Relaxed surfaces of V2O5 (Pnma)

Miller indices refer to the conventional cell with roughly a = 7.9 Å, b = 6.5 Å, c = 7.3 Å. A slab's termination, or an adsorbate's site, needn't be the most stable one. Unless it was free, the lattice is the bulk crystal's, which may come from another functional.

A (100) slab with H2O added as an adsorbate (H2O21V8), relaxed in r2SCAN+U with the first 7 atoms held:
31
Lattice="6.4598 0 0 0 7.5147 0 0 0 23.3717" pbc="T T F"
O 4.841 7.159 6.097
O 0.042 1.481 7.139
O 3.192 1.488 7.142
V 4.844 0.701 7.252
O 4.846 4.897 7.614
V 1.614 1.84 7.87
O 1.608 3.607 8.095
O 4.846 7.302 8.716
V 4.847 5.51 9.055
O 1.615 1.213 9.328
V 1.619 4.629 9.513
O 0.205 5.575 9.477
O 3.021 5.588 9.467
O 4.836 3.741 10.033
O 1.63 3.641 10.859
V 4.843 2.838 11.429
O 4.837 6.315 11.399
O 3.436 1.871 11.541
O 6.27 1.903 11.545
V 1.623 1.983 11.98
O 1.597 0.266 12.462
O 4.853 3.98 12.76
V 4.822 5.768 12.896
O 1.645 2.745 13.369
O 3.329 6.191 13.682
O 6.284 6.227 13.724
V 1.594 6.764 13.915
H 1.844 4.139 14.489
O 1.588 4.911 15.037
O 1.604 0.255 15.116
H 0.681 4.722 15.302

A (100) slab with H2O added as an adsorbate (H2O21V8), relaxed in r2SCAN+U with the first 7 atoms held:
31
Lattice="6.4598 0 0 0 7.5147 0 0 0 23.3717" pbc="T T F"
O 4.841 7.159 6.097
O 0.042 1.481 7.139
O 3.192 1.488 7.142
V 4.844 0.701 7.252
O 4.846 4.897 7.614
V 1.614 1.84 7.87
O 1.608 3.607 8.095
O 4.85 7.303 8.715
V 4.828 5.509 9.055
O 1.614 1.218 9.332
O 2.993 5.616 9.431
V 1.609 4.634 9.509
O 0.183 5.562 9.503
O 4.777 3.749 10.031
O 1.659 3.645 10.856
V 4.82 2.843 11.426
O 4.778 6.31 11.382
O 6.254 1.93 11.505
O 3.431 1.847 11.552
V 1.617 1.979 11.957
O 1.537 0.259 12.427
O 4.823 3.983 12.761
V 4.753 5.772 12.883
O 1.631 2.73 13.353
O 3.245 6.175 13.654
O 6.184 6.293 13.726
V 1.517 6.766 13.889
H 1.731 4.125 14.448
O 1.48 4.908 14.984
O 1.559 0.256 15.087
H 0.574 4.731 15.263
